Relaxed surfaces of UNbC2 (R-3m)

Miller indices refer to the conventional cell with roughly a = 3.3 Å, c = 16.6 Å. A slab's termination, or an adsorbate's site, needn't be the most stable one. Unless it was free, the lattice is the bulk crystal's, which may come from another functional.

A (10-14) slab (20 C, 10 Nb and 10 U atoms), relaxed in r2SCAN:
40
Lattice="3.2599 0 0 0 13.608 0 0 0 24.9845" pbc="T T F"
U 0 6.792 7.695
U 0 13.596 7.695
C 1.63 1.837 7.821
C 1.63 4.987 7.826
C 1.63 8.641 7.822
C 1.63 11.791 7.826
Nb 0 3.437 8.005
Nb 0 10.241 8.005
C 0 3.447 10.056
C 0 10.251 10.056
U 1.63 1.585 10.224
Nb 1.63 5.03 10.163
C 0 6.606 10.161
U 1.63 8.389 10.225
Nb 1.63 11.834 10.162
C 0 13.41 10.161
C 1.63 4.963 12.377
C 1.63 11.767 12.377
U 0 3.124 12.492
Nb 0 6.526 12.492
U 0 9.928 12.492
Nb 0 13.33 12.492
C 1.63 1.285 12.607
C 1.63 8.089 12.607
Nb 1.63 1.217 14.822
U 1.63 4.663 14.76
C 0 6.445 14.824
Nb 1.63 8.021 14.822
U 1.63 11.466 14.76
C 0 13.249 14.823
C 0 2.8 14.929
C 0 9.604 14.929
Nb 0 2.81 16.979
Nb 0 9.614 16.979
C 1.63 1.26 17.158
C 1.63 4.41 17.163
C 1.63 8.064 17.159
C 1.63 11.214 17.163
U 0 6.26 17.29
U 0 13.064 17.289

A (11-26) slab (32 C, 16 Nb and 16 U atoms), relaxed in r2SCAN:
64
Lattice="5.6463 0 0 -1.8821 13.077 0 0 0 26.8653" pbc="T T F"
C 4.098 1.896 8.001
C 0.334 8.434 8.001
U 0.129 3.216 8.373
U 2.011 9.754 8.373
Nb 4.801 0.07 8.717
Nb 1.037 6.609 8.717
C 0.862 1.036 9.242
C 1.883 4.631 9.228
C 2.744 7.574 9.242
C 3.765 11.17 9.228
U 2.773 2.455 9.769
U -0.991 8.993 9.769
Nb 3.653 5.694 10.051
Nb -0.111 12.232 10.051
C 3.735 0.279 10.5
C -0.029 6.818 10.5
C 4.686 3.733 10.564
C 0.922 10.271 10.564
Nb 0.89 4.859 11.327
Nb 2.773 11.397 11.327
U -0.034 1.65 11.41
U 1.848 8.189 11.41
C 2.816 5.961 11.941
C -0.949 12.5 11.941
C 1.866 2.963 12.07
C 3.749 9.501 12.07
U 2.82 0.825 12.734
Nb 3.745 4.064 12.712
U -0.944 7.364 12.734
Nb -0.019 10.603 12.712
C -0.001 5.167 13.323
C 1.881 11.706 13.323
C 4.706 2.184 13.542
C 0.942 8.723 13.542
U 1.885 6.526 14.131
U -1.879 13.064 14.131
Nb 0.96 3.287 14.153
Nb 2.842 9.826 14.153
C 2.839 4.388 14.795
C -0.925 10.927 14.795
C 1.89 1.39 14.924
C 3.772 7.928 14.924
Nb 3.815 2.492 15.538
U 4.739 5.701 15.455
Nb 0.051 9.031 15.538
U 0.975 12.239 15.455
C 0.02 3.619 16.302
C 1.902 10.157 16.302
C 4.734 0.533 16.365
C 0.97 7.072 16.365
Nb 1.052 1.657 16.815
Nb 2.934 8.196 16.815
U 1.932 4.896 17.096
U 3.814 11.435 17.096
C 2.822 2.72 17.638
C 3.844 6.315 17.623
C -0.942 9.258 17.638
C 0.079 12.854 17.623
Nb 3.669 0.742 18.148
Nb -0.095 7.281 18.148
U 4.577 4.135 18.492
U 0.812 10.674 18.492
C 0.607 5.455 18.865
C 2.489 11.994 18.865
